Relaxed point defects in In6Se7 (P21/m)

Each is one defect in a periodic cell, named by the atoms that it adds and removes. Nearby atoms may have rearranged, and its site needn't be the most stable one. Unless it was free, the lattice is the bulk crystal's, which may come from another functional.

In in place of one Se atom (In37Se41, charge -3), loosely relaxed in r2SCAN+rVV10:
78
Lattice="9.4653 0 0.0064 0 12.194 0 -3.3267 0 17.3893" pbc="T T T"
Se 1.635 3.15 0.547
Se 1.514 7.093 0.541
Se 1.603 11.023 0.487
In 6.255 3.074 0.616
In 6.291 11.12 0.569
In 6.269 7.08 0.715
Se 4.736 0.951 1.628
Se 4.698 5.052 1.706
Se 4.731 9.131 1.68
In -0.211 0.93 1.83
In -0.105 5.004 1.875
In -0.1 9.131 1.855
Se 7.752 3.024 2.826
Se 7.892 7.084 2.845
Se 7.795 11.074 2.865
In 2.152 1.205 3.383
Se 1.683 9.108 3.919
Se 1.64 5.109 3.987
In 4.072 7.123 3.986
In 4.329 11.137 4.037
In 4.425 3.119 4.149
In 0.77 11.506 5.158
In 0.704 2.797 5.321
In 0.611 7.134 5.345
Se 6.062 1.031 5.626
Se 5.997 5.144 5.618
Se 6.022 9.173 5.611
In 7.635 3.141 6.587
In 7.566 7.177 6.621
In 7.707 11.177 6.57
Se 2.875 3.078 7.14
Se 2.84 7.141 7.097
Se 2.872 11.196 7.111
In 4.609 1.028 7.919
In 4.568 5.099 7.945
In 4.581 9.203 7.924
Se -0.07 1.026 8.547
Se -0.108 5.081 8.548
Se -0.107 9.14 8.509
Se 6.215 3.083 8.902
Se 6.18 7.155 8.912
Se 6.248 11.208 8.892
In 1.536 3.055 9.532
In 1.502 7.115 9.493
In 1.522 11.184 9.491
Se 3.279 1.011 10.371
Se 3.245 5.098 10.393
Se 3.236 9.151 10.375
In -1.535 9.14 10.74
In -1.502 1.022 10.768
In -1.491 5.065 10.8
Se 0.01 3.044 11.818
Se -0.003 7.121 11.784
Se -0.006 11.162 11.769
In 5.465 1.03 12.02
In 5.465 5.095 12.014
In 5.442 9.143 12.018
In 1.814 0.993 13.394
In 1.803 5.105 13.447
In 1.748 9.137 13.401
Se 4.54 3.066 13.48
Se 4.526 7.109 13.492
Se 4.55 11.189 13.5
Se -1.651 5.088 14.546
Se -1.657 9.096 14.52
Se -1.669 1.008 14.588
In 6.322 3.068 15.604
In 6.335 7.102 15.556
In 6.348 11.125 15.566
Se 1.418 11.152 15.693
Se 1.463 3.022 15.76
Se 1.484 7.076 15.824
In -0.094 0.979 16.77
Se 4.666 1.009 16.831
In -0.116 5.057 16.806
In -0.108 9.109 16.795
Se 4.668 9.122 16.838
Se 4.629 5.067 16.879

In in place of one Se atom (In37Se41, charge -2, atomic moments summing to 0.6 μB), loosely relaxed in r2SCAN+rVV10:
78
Lattice="9.4653 0 0.0064 0 12.194 0 -3.3267 0 17.3893" pbc="T T T"
Se 1.597 3.175 0.511
Se 1.492 7.102 0.538
Se 1.583 11.031 0.472
In 6.259 3.078 0.611
In 6.276 11.129 0.59
In 6.238 7.098 0.695
Se 4.729 0.974 1.63
Se 4.692 5.059 1.695
Se 4.696 9.146 1.674
In -0.188 0.988 1.833
In -0.126 5.032 1.861
In -0.136 9.147 1.861
Se 7.757 3.056 2.816
Se 7.85 7.093 2.81
Se 7.788 11.125 2.838
In 2.077 1.039 3.512
Se 1.602 5.111 3.986
In 4.1 7.1 3.996
Se 1.607 9.079 3.963
In 4.325 11.118 4.041
In 4.317 3.082 4.131
In 0.709 2.819 5.307
In 0.761 11.373 5.266
In 0.65 7.098 5.448
Se 6.056 1.03 5.607
Se 5.966 5.092 5.581
Se 6.047 9.189 5.587
In 7.536 7.138 6.518
In 7.647 3.128 6.566
In 7.681 11.191 6.58
Se 2.882 3.081 7.131
Se 2.867 7.132 7.103
Se 2.897 11.195 7.117
In 4.621 1.053 7.916
In 4.59 5.076 7.946
In 4.608 9.201 7.923
Se -0.072 9.147 8.515
Se -0.057 1.014 8.554
Se -0.081 5.077 8.558
Se 6.227 7.144 8.838
Se 6.247 3.078 8.889
Se 6.261 11.21 8.878
In 1.541 3.059 9.528
In 1.523 7.117 9.507
In 1.538 11.176 9.507
Se 3.285 1.015 10.358
Se 3.269 5.101 10.386
Se 3.272 9.147 10.372
In -1.512 9.148 10.74
In -1.475 1.019 10.792
In -1.48 5.071 10.804
Se 0.026 3.048 11.816
Se 0.012 7.123 11.788
Se 0.011 11.161 11.788
In 5.473 1.031 11.998
In 5.475 5.098 12.017
In 5.471 9.14 12.025
In 1.841 1.009 13.411
In 1.791 5.106 13.437
In 1.785 9.147 13.394
Se 4.552 3.063 13.48
Se 4.526 7.116 13.495
Se 4.558 11.192 13.486
Se -1.66 5.092 14.539
Se -1.667 9.101 14.516
Se -1.665 1.017 14.604
In 6.321 3.076 15.579
In 6.325 7.104 15.555
In 6.339 11.132 15.554
Se 1.44 11.163 15.729
Se 1.452 3.034 15.77
Se 1.465 7.093 15.818
In -0.097 0.989 16.786
Se 4.676 1.022 16.848
In -0.131 5.074 16.806
In -0.126 9.129 16.786
Se 4.64 5.072 16.861
Se 4.647 9.135 16.853

Se in place of one In atom (In35Se43, charge +1), loosely relaxed in r2SCAN+rVV10:
78
Lattice="9.4653 0 0.0064 0 12.194 0 -3.3267 0 17.3893" pbc="T T T"
Se 1.489 3.074 0.508
In 6.254 7.104 0.479
Se 1.476 11.127 0.499
In 6.267 11.214 0.541
In 6.276 2.992 0.557
Se 1.388 7.111 0.57
Se 4.708 5.022 1.514
Se 4.7 9.187 1.5
Se 4.674 1.005 1.597
In -0.236 1.001 1.944
In -0.336 5.055 1.927
In -0.335 9.145 1.916
Se 7.684 3.022 2.835
Se 7.643 7.107 2.794
Se 7.682 11.179 2.82
Se 1.551 1.003 3.917
Se 1.522 5.075 3.875
In 4.407 7.114 3.919
Se 1.521 9.137 3.87
In 4.301 3.051 3.991
In 4.297 11.175 3.995
In 0.683 3.055 5.437
In 0.684 7.113 5.419
In 0.677 11.155 5.434
Se 6.071 1.012 5.572
Se 6.08 5.095 5.563
Se 6.083 9.14 5.568
In 7.587 3.045 6.538
In 7.605 7.115 6.576
In 7.592 11.182 6.559
Se 2.846 7.121 7.046
Se 2.841 3.059 7.058
Se 2.831 11.171 7.064
In 4.614 1.017 7.894
In 4.62 5.091 7.879
In 4.614 9.15 7.877
Se -0.135 1.001 8.618
Se -0.102 5.073 8.578
Se -0.116 9.13 8.608
Se 6.22 3.063 8.801
Se 6.201 7.122 8.829
Se 6.213 11.176 8.814
In 1.513 3.027 9.504
In 1.511 7.1 9.492
In 1.507 11.182 9.51
Se 3.289 1.015 10.284
Se 3.282 5.072 10.304
Se 3.275 9.134 10.307
In -1.394 5.015 10.896
In -1.366 9.19 10.95
In -1.383 1.01 10.979
Se 0.077 7.084 11.841
In 5.444 1.019 11.907
Se 0.126 3.042 11.856
In 5.471 5.09 11.901
In 5.474 9.132 11.888
Se 0.138 11.185 11.876
In 1.903 5.057 13.386
Se 4.579 7.108 13.429
In 1.895 9.145 13.364
Se 4.567 11.185 13.438
Se 4.561 3.045 13.456
Se 2.501 1.056 14.48
Se -1.617 1.01 14.6
Se -1.641 5.05 14.607
Se -1.633 9.151 14.6
In 6.329 3.015 15.519
In 6.283 7.103 15.508
In 6.325 11.192 15.499
Se 1.516 11.35 15.633
Se 1.504 2.878 15.666
Se 1.369 7.089 15.723
Se 4.658 9.128 16.849
In -0.273 0.99 16.896
Se 4.66 5.076 16.867
In -0.317 5.22 16.905
In -0.301 8.994 16.879
Se 4.754 1.014 16.958

Se in place of one In atom (In35Se43, charge -1), loosely relaxed in r2SCAN+rVV10:
78
Lattice="9.4653 0 0.0064 0 12.194 0 -3.3267 0 17.3893" pbc="T T T"
Se 1.542 3.031 0.572
Se 1.582 7.088 0.588
In 6.288 7.091 0.626
Se 1.564 11.132 0.591
In 6.286 11.161 0.63
In 6.295 2.978 0.788
Se 4.672 0.943 1.695
Se 4.73 5.085 1.691
Se 4.75 9.126 1.679
In -0.095 0.979 1.81
In -0.097 5.094 1.784
In -0.117 9.144 1.788
Se 7.912 3.042 2.839
Se 7.863 7.111 2.785
Se 7.85 11.164 2.805
Se 1.58 5.047 3.945
Se 1.616 9.091 3.905
Se 1.594 0.962 3.951
In 4.229 3.008 3.972
In 4.271 7.076 4.004
In 4.262 11.103 3.988
In 0.633 3.005 5.388
In 0.661 7.097 5.4
In 0.658 11.101 5.385
Se 6.072 0.985 5.572
Se 6.088 5.058 5.568
Se 6.083 9.13 5.583
In 7.569 3.011 6.556
In 7.594 7.09 6.551
In 7.603 11.171 6.56
Se 2.859 3.03 6.99
Se 2.843 7.078 7.072
Se 2.825 11.153 7.061
In 4.591 0.985 7.893
In 4.612 5.068 7.891
In 4.556 9.123 7.859
Se -0.172 0.895 8.443
Se -0.115 5.089 8.486
Se -0.123 9.082 8.615
Se 6.201 3.033 8.823
Se 6.215 7.107 8.817
Se 6.197 11.134 8.814
In 1.516 2.987 9.324
In 1.543 7.081 9.519
In 1.497 11.136 9.49
Se 3.218 1.003 10.264
Se 3.243 5.016 10.319
Se 3.303 9.121 10.319
In -1.659 0.769 10.685
In -1.585 5.281 10.693
In -1.341 9.153 10.989
Se -0.218 2.966 11.379
Se 0.086 7.035 11.847
Se 0.092 11.233 11.821
In 5.517 9.187 11.948
In 5.324 1.017 11.999
In 5.438 5.08 12.009
Se 0.969 2.536 13.367
In 2.036 5.116 13.433
Se 4.591 3.078 13.512
Se 4.672 7.167 13.475
In 1.918 9.281 13.451
Se 4.555 11.148 13.476
Se -1.568 5.03 14.624
Se -1.619 9.134 14.642
Se -1.689 0.964 14.658
In 6.352 3.04 15.59
In 6.402 7.062 15.593
In 6.308 11.146 15.609
Se 1.488 7.131 15.8
Se 1.52 11.189 15.781
Se 1.605 3.034 15.95
In -0.02 1.003 16.746
In -0.028 5.077 16.81
Se 4.685 5.1 16.841
Se 4.671 9.124 16.841
In -0.025 9.181 16.804
Se 4.672 0.996 16.89

Se in place of one In atom (In35Se43, charge -3), relaxed in r2SCAN+rVV10:
78
Lattice="9.4653 0 0.0064 0 12.194 0 -3.3267 0 17.3893" pbc="T T T"
In 6.224 3.041 0.526
In 6.262 7.075 0.533
Se 1.589 3.053 0.637
Se 1.542 7.072 0.609
In 6.292 11.171 0.561
Se 1.348 10.93 0.715
Se 4.677 1.01 1.543
Se 4.731 5.077 1.642
Se 4.78 9.123 1.647
In -0.154 0.969 1.745
In -0.143 5.038 1.754
In -0.279 9.136 1.785
Se 7.786 3.033 2.711
Se 7.825 7.074 2.781
Se 7.737 11.199 2.852
In 4.216 3.049 3.839
In 4.258 7.11 3.895
In 4.287 11.141 3.853
Se 1.577 1.003 3.981
Se 1.559 5.04 3.963
Se 1.561 9.109 3.965
In 0.69 7.097 5.433
In 0.697 11.151 5.427
In 0.696 3.011 5.468
Se 6.063 1.022 5.562
Se 6.069 5.084 5.567
Se 6.063 9.149 5.571
In 7.576 3.05 6.497
In 7.595 7.113 6.522
In 7.59 11.191 6.497
Se 2.883 3.055 7.094
Se 2.892 7.114 7.092
Se 2.891 11.186 7.093
In 4.64 1.023 7.909
In 4.645 5.097 7.918
In 4.63 9.161 7.914
Se -0.006 9.125 8.522
Se -0.027 1.005 8.577
Se -0.019 5.079 8.562
Se 6.296 3.062 8.823
Se 6.293 7.142 8.828
Se 6.288 11.184 8.817
In 1.586 3.046 9.547
In 1.597 7.114 9.532
In 1.582 11.161 9.532
Se 3.342 1.003 10.337
Se 3.355 5.074 10.337
Se 3.341 9.144 10.36
In -1.404 5.094 10.817
In -1.452 9.167 10.753
In -1.402 1.036 10.853
Se 0.083 3.069 11.844
Se 0.075 7.161 11.813
Se 0.072 11.168 11.812
In 5.523 0.998 12.025
In 5.576 5.1 12.094
In 5.562 9.177 12.123
Se 4.58 3.039 13.432
In 2.002 5.241 13.416
Se 4.523 7.123 13.484
In 1.762 9.185 13.483
Se 4.531 11.212 13.502
In 1.854 1.18 13.619
Se -1.742 5.062 14.534
Se -1.666 0.955 14.584
Se -1.759 9.115 14.559
In 6.342 2.995 15.629
Se 1.686 3.419 15.593
In 6.294 7.087 15.632
In 6.312 11.167 15.619
Se 1.318 7.154 15.754
Se 1.212 11.244 15.762
Se 4.553 0.986 16.692
Se 4.478 9.117 16.716
Se -0.108 0.898 16.799
In -0.146 5.026 16.757
Se 4.629 5.125 16.773
In -0.222 9.121 16.888

Se in place of one In atom (In35Se43, charge -5), loosely relaxed in r2SCAN+rVV10:
78
Lattice="9.4653 0 0.0064 0 12.194 0 -3.3267 0 17.3893" pbc="T T T"
In 6.349 3.02 0.554
Se 1.685 3.06 0.628
Se 1.65 7.061 0.644
In 6.319 7.079 0.552
In 6.369 11.155 0.626
Se 1.461 10.924 0.775
Se 4.749 0.995 1.587
In -0.028 0.95 1.735
Se 4.829 5.053 1.661
Se 4.817 9.103 1.684
In -0.045 5.03 1.755
In -0.158 9.099 1.797
Se 7.944 7.052 2.847
Se 8.005 3.013 2.866
Se 7.914 11.178 2.938
Se 1.746 0.956 3.936
In 4.232 3.025 3.92
Se 1.702 5.057 3.923
In 4.27 7.073 3.881
In 4.251 11.118 3.917
Se 1.672 9.072 3.967
In 0.504 2.992 5.145
In 0.544 11.138 5.218
In 0.607 7.065 5.33
Se 6.094 1.034 5.628
Se 6.098 5.08 5.632
Se 6.096 9.157 5.624
In 7.592 7.133 6.644
In 7.616 3.068 6.688
In 7.6 11.21 6.66
Se 2.82 3.058 7.023
Se 2.829 11.186 7.045
Se 2.842 7.124 7.07
In 4.534 1.043 7.871
In 4.55 5.08 7.889
In 4.555 9.18 7.891
Se -0.121 1.011 8.536
Se -0.103 5.089 8.506
Se -0.102 9.136 8.481
Se 6.179 3.067 8.923
Se 6.176 7.14 8.896
Se 6.169 11.195 8.902
In 1.538 3.062 9.472
In 1.553 7.126 9.498
In 1.536 11.161 9.478
Se 3.252 1.02 10.311
Se 3.276 5.081 10.319
Se 3.267 9.151 10.358
In -1.522 9.184 10.729
In -1.466 1.051 10.834
In -1.499 5.105 10.754
Se 0.025 3.094 11.776
Se 0.003 7.168 11.762
Se 0.028 11.18 11.766
In 5.451 1.001 11.978
In 5.516 5.112 12.084
In 5.518 9.189 12.13
Se 4.567 3.043 13.41
In 1.902 5.247 13.408
In 1.722 9.174 13.417
Se 4.483 7.131 13.468
Se 4.485 11.231 13.455
In 1.688 1.215 13.641
Se -1.718 5.106 14.527
Se -1.596 0.99 14.578
Se -1.737 9.134 14.554
In 6.382 3.008 15.613
Se 1.7 3.441 15.568
In 6.326 11.186 15.641
In 6.308 7.103 15.662
Se 1.329 7.169 15.729
Se 1.257 11.221 15.751
Se 4.639 0.986 16.73
Se -0.013 0.868 16.821
In -0.087 5.03 16.764
Se 4.685 5.081 16.812
Se 4.555 9.075 16.769
In -0.175 9.133 16.875

Se in place of one In atom (In35Se43, charge -2, atomic moments summing to 0.6 μB), loosely relaxed in r2SCAN+rVV10:
78
Lattice="9.4653 0 0.0064 0 12.194 0 -3.3267 0 17.3893" pbc="T T T"
In 6.213 3.039 0.528
In 6.255 7.082 0.538
Se 1.563 3.034 0.594
Se 1.531 7.077 0.576
In 6.259 11.169 0.566
Se 1.334 10.939 0.69
Se 4.676 1.012 1.543
Se 4.717 5.082 1.626
Se 4.761 9.126 1.647
In -0.159 0.958 1.778
In -0.138 5.032 1.784
In -0.261 9.138 1.79
Se 7.787 3.017 2.708
Se 7.819 7.078 2.759
Se 7.718 11.198 2.821
In 4.222 3.047 3.876
In 4.256 7.116 3.921
In 4.279 11.154 3.89
Se 1.566 0.997 3.971
Se 1.564 5.047 3.963
Se 1.566 9.111 3.971
In 0.699 7.104 5.444
In 0.705 11.145 5.445
In 0.698 3.017 5.469
Se 6.066 1.024 5.569
Se 6.065 5.083 5.562
Se 6.062 9.146 5.564
In 7.577 3.053 6.503
In 7.591 7.11 6.514
In 7.588 11.186 6.498
Se 2.885 3.051 7.094
Se 2.894 7.109 7.097
Se 2.895 11.191 7.094
In 4.643 1.022 7.916
In 4.647 5.091 7.915
In 4.634 9.157 7.909
Se -0.011 9.13 8.536
Se -0.03 1.005 8.589
Se -0.026 5.08 8.572
Se 6.296 3.06 8.826
Se 6.292 7.135 8.823
Se 6.291 11.175 8.817
In 1.579 3.049 9.541
In 1.585 7.115 9.535
In 1.577 11.165 9.535
Se 3.335 1.006 10.341
Se 3.348 5.075 10.339
Se 3.336 9.142 10.354
In -1.411 5.095 10.818
In -1.455 9.173 10.765
In -1.411 1.041 10.855
Se 0.08 3.066 11.838
Se 0.063 7.164 11.817
Se 0.068 11.173 11.816
In 5.517 0.993 12.018
In 5.564 5.091 12.07
In 5.538 9.172 12.095
Se 4.594 3.037 13.443
In 1.998 5.243 13.377
Se 4.53 7.11 13.483
In 1.765 9.191 13.457
Se 4.538 11.204 13.5
In 1.859 1.179 13.567
Se -1.651 0.959 14.58
Se -1.731 5.063 14.559
Se -1.737 9.118 14.584
In 6.348 2.993 15.603
Se 1.703 3.431 15.579
In 6.287 7.09 15.617
In 6.312 11.171 15.603
Se 1.339 7.163 15.747
Se 1.22 11.257 15.772
In -0.118 5.041 16.748
Se 4.489 9.13 16.739
Se -0.112 0.904 16.791
Se 4.59 0.978 16.761
Se 4.667 5.096 16.809
In -0.204 9.114 16.882
